Relaxed structures from a DFT study of one Sn atom on free-standing monolayer GaSe with one Se vacancy in the upper face

They can include metastable forms and reference structures, such as a clean host or a free molecule. Learned potentials proposed many of the starting structures, and made any amorphous part.

A slab (Ga32Se31Sn), relaxed in r2SCAN+rVV10:
64
Lattice="15.0029 0 0 -7.5014 12.9929 0 0 0 19" pbc="T T F"
Sn 7.669 11.022 6.582
Se 5.431 9.638 7.207
Se 3.661 12.969 7.236
Se 1.875 3.35 7.277
Se -1.94 3.38 7.291
Se 3.754 6.492 7.4
Se 1.803 9.733 7.446
Se -3.772 12.84 7.403
Se -0.053 12.936 7.43
Se 5.584 3.178 7.464
Se 9.361 3.223 7.465
Se -0.057 6.503 7.492
Se 7.533 6.458 7.45
Se 11.183 6.568 7.482
Se -2.031 9.722 7.572
Se -0.03 0.182 8.242
Ga 5.637 7.565 8.546
Ga 3.743 10.869 8.501
Ga 5.582 0.992 8.611
Ga 9.353 1.009 8.552
Ga 12.714 1.328 8.603
Ga -0.019 4.28 8.555
Ga 3.709 4.345 8.567
Ga 7.464 4.271 8.603
Ga 11.241 4.365 8.591
Ga 1.871 7.561 8.579
Se 8.965 9.828 8.624
Ga -0.061 10.789 8.63
Ga 2.235 1.354 8.672
Ga -1.924 7.555 8.699
Ga 9.328 7.371 8.833
Ga -3.742 10.897 8.898
Ga 7.53 12.922 10.795
Ga 3.842 10.814 10.949
Ga 9.39 0.986 10.994
Ga 12.944 1.059 11.016
Ga 0.012 4.213 11.012
Ga 3.724 4.292 11.007
Ga 7.497 4.269 11.031
Ga 11.304 4.268 11.039
Ga 1.907 7.526 10.998
Ga 5.653 7.495 10.985
Ga 7.79 10.589 10.982
Ga 5.603 0.996 11.057
Ga 2.075 1.117 11.098
Ga -1.872 7.512 11.13
Ga 0.035 10.773 11.06
Ga 9.443 7.38 11.259
Ga -3.646 10.812 11.324
Se 5.735 9.673 12.042
Se 5.61 3.191 12.146
Se 9.393 3.168 12.128
Se 1.971 9.7 12.118
Se 13.139 3.186 12.222
Se 0.048 6.409 12.153
Se 3.778 6.46 12.155
Se 0.013 12.947 12.183
Se 3.685 12.898 12.241
Se 1.901 3.263 12.258
Se 7.452 6.387 12.269
Se -1.749 9.659 12.334
Se 3.83 0.003 12.418
Se -3.665 6.347 12.352
Se -5.501 9.572 12.387

A slab (Ga32Se31Sn), relaxed in r2SCAN+rVV10:
64
Lattice="15.0029 0 0 -7.5014 12.9929 0 0 0 19" pbc="T T F"
Se -1.89 3.31 7.023
Se 1.854 3.31 7.024
Se -5.6 9.735 7.023
Se 5.563 9.735 7.024
Se -3.727 12.977 7.024
Se 3.692 12.978 7.024
Se 7.484 0.006 7.076
Se 5.597 3.254 7.117
Se 9.369 3.255 7.118
Se -0.018 6.494 7.146
Se 3.727 6.512 7.076
Se 7.484 6.521 7.117
Se 11.24 6.512 7.076
Se -1.906 9.764 7.146
Se 1.87 9.764 7.147
Se 14.985 0.012 8.09
Ga 5.618 1.068 8.249
Ga 9.35 1.067 8.249
Ga 3.713 4.365 8.249
Ga 11.253 4.365 8.249
Ga 5.58 7.597 8.249
Ga 9.388 7.597 8.249
Ga -0.019 4.305 8.281
Ga 7.483 4.343 8.253
Ga -1.903 7.586 8.272
Ga 1.868 7.585 8.271
Ga -3.803 10.859 8.281
Ga -0.018 10.852 8.272
Ga 3.766 10.859 8.282
Ga 2.201 1.294 8.352
Ga 12.765 1.294 8.353
Ga 7.484 10.442 8.353
Ga 5.631 1.071 10.692
Ga 9.337 1.071 10.691
Ga -0.019 4.302 10.737
Ga 7.482 4.343 10.673
Ga 3.723 4.374 10.691
Ga 11.244 4.375 10.692
Ga -1.905 7.584 10.696
Ga 1.871 7.584 10.696
Ga 5.577 7.584 10.692
Ga 9.391 7.584 10.692
Ga -3.805 10.86 10.737
Ga -0.018 10.855 10.696
Ga 3.768 10.86 10.738
Sn 14.985 0.012 10.842
Ga 2.181 1.282 10.776
Ga 12.786 1.282 10.777
Ga 7.484 10.465 10.777
Se 5.606 3.26 11.815
Se 9.359 3.26 11.814
Se -0.018 6.508 11.832
Se 7.484 6.51 11.814
Se -1.894 9.757 11.831
Se 1.858 9.757 11.831
Se 7.484 0.013 11.87
Se 3.734 6.508 11.87
Se 11.234 6.509 11.87
Se -1.94 3.372 11.977
Se 1.903 3.372 11.975
Se -5.571 9.661 11.977
Se 5.535 9.661 11.977
Se -3.649 12.99 11.975
Se 3.613 12.99 11.977

A slab (Ga32Se31Sn), relaxed in r2SCAN+rVV10:
64
Lattice="15.0029 0 0 -7.5014 12.9929 0 0 0 19" pbc="T T F"
Se 1.894 3.313 7.03
Se -5.542 9.639 7.009
Se 5.586 9.704 7.042
Se -7.253 12.855 6.964
Se -3.61 12.97 6.997
Se 5.664 3.239 7.139
Se 3.753 6.499 7.103
Se 7.529 6.468 7.138
Se -1.847 9.729 7.143
Se 7.574 0.002 7.164
Se -1.826 3.261 7.181
Se -3.716 6.435 7.162
Se 0 6.504 7.159
Se 1.869 9.742 7.162
Se 3.765 12.945 7.182
Se 9.442 3.21 7.279
Ga 2.066 1.123 8.156
Ga 7.565 10.658 8.172
Ga -3.754 10.831 8.213
Ga 5.673 1.06 8.283
Ga 0.069 4.348 8.315
Ga 3.765 4.334 8.252
Ga 7.516 4.323 8.326
Ga 9.418 7.549 8.284
Ga -1.885 7.574 8.318
Ga 1.889 7.572 8.298
Ga 5.633 7.568 8.254
Ga 0 10.84 8.319
Ga 3.771 10.764 8.319
Sn 13.342 0.963 8.436
Ga 9.422 1.053 8.438
Ga 11.3 4.31 8.433
Ga 11.893 1.79 10.492
Ga 1.846 1.295 10.585
Ga 7.302 10.754 10.606
Ga -3.854 10.888 10.648
Ga 5.547 1.079 10.721
Ga 7.492 4.337 10.748
Ga 3.751 4.368 10.687
Ga -1.918 7.622 10.75
Ga 1.854 7.59 10.726
Ga 5.594 7.56 10.688
Ga 9.341 7.644 10.721
Ga 14.72 0.168 10.789
Ga -0.019 4.356 10.755
Ga -0.06 10.842 10.751
Ga 3.716 10.833 10.759
Ga 9.239 0.998 10.877
Ga 11.256 4.488 10.872
Se 3.6 0.055 11.807
Se 9.258 9.844 11.809
Se 1.901 3.334 11.887
Se 5.598 3.254 11.866
Se 9.36 3.257 11.938
Se -0.028 6.539 11.888
Se 3.735 6.505 11.87
Se 7.482 6.517 11.869
Se 1.822 9.747 11.889
Se 5.561 9.678 11.891
Se -1.98 9.804 11.855
Se -1.854 3.332 12.029
Se -3.799 6.638 11.996
Se 3.682 12.933 12.036
Se -0.152 12.963 11.998

A slab (Ga32Se31Sn), relaxed in r2SCAN+rVV10:
64
Lattice="15.0029 0 0 -7.5014 12.9929 0 0 0 19" pbc="T T F"
Se 14.958 0.043 6.512
Se 7.458 0.026 6.645
Se 11.159 0.034 6.63
Se 13.064 3.336 6.631
Se 11.221 6.546 6.644
Se -1.85 9.746 6.635
Se -5.609 9.776 6.592
Se -3.755 12.986 6.592
Se 1.822 3.253 6.69
Se 5.558 3.293 6.665
Se 9.3 3.308 6.655
Se -0.006 6.508 6.661
Se 3.733 6.522 6.728
Se 7.443 6.557 6.664
Se 1.875 9.766 6.661
Se 5.607 9.811 6.686
Ga 1.85 1.035 7.762
Ga 5.574 1.11 7.787
Ga 9.296 1.139 7.81
Ga -0.047 4.363 7.84
Ga 7.424 4.392 7.822
Ga 11.175 4.397 7.81
Ga -1.883 7.593 7.813
Ga 1.845 7.612 7.844
Ga 9.341 7.636 7.786
Ga -3.729 10.831 7.781
Ga -0.003 10.851 7.813
Ga 3.713 10.875 7.838
Ga 7.541 10.898 7.758
Ga 3.681 4.338 7.858
Ga 5.599 7.659 7.857
Sn 13.098 1.115 8.073
Ga 1.69 0.646 10.176
Ga 5.566 1.104 10.213
Ga 9.286 1.163 10.24
Ga 11.15 4.396 10.24
Ga -1.864 7.563 10.248
Ga 9.34 7.649 10.213
Ga -3.667 10.796 10.222
Ga 0.034 10.849 10.248
Ga 7.791 11.235 10.171
Ga -0.082 4.283 10.273
Ga 3.64 4.269 10.296
Ga 7.394 4.41 10.255
Ga 1.858 7.604 10.269
Ga 5.638 7.731 10.294
Ga 3.764 10.945 10.272
Ga 13.289 1.002 10.947
Se 1.698 2.963 11.331
Se 5.796 10.063 11.331
Se 7.433 0.035 11.382
Se 5.551 3.254 11.421
Se 9.27 3.326 11.397
Se 0.009 6.468 11.413
Se 3.733 6.523 11.409
Se 7.473 6.584 11.42
Se 11.2 6.566 11.381
Se -1.812 9.724 11.401
Se -5.584 9.797 11.361
Se 1.917 9.774 11.412
Se -3.752 12.953 11.364
Se 11.051 0.057 11.482
Se 12.989 3.417 11.48
Ga -7.406 12.98 12.488
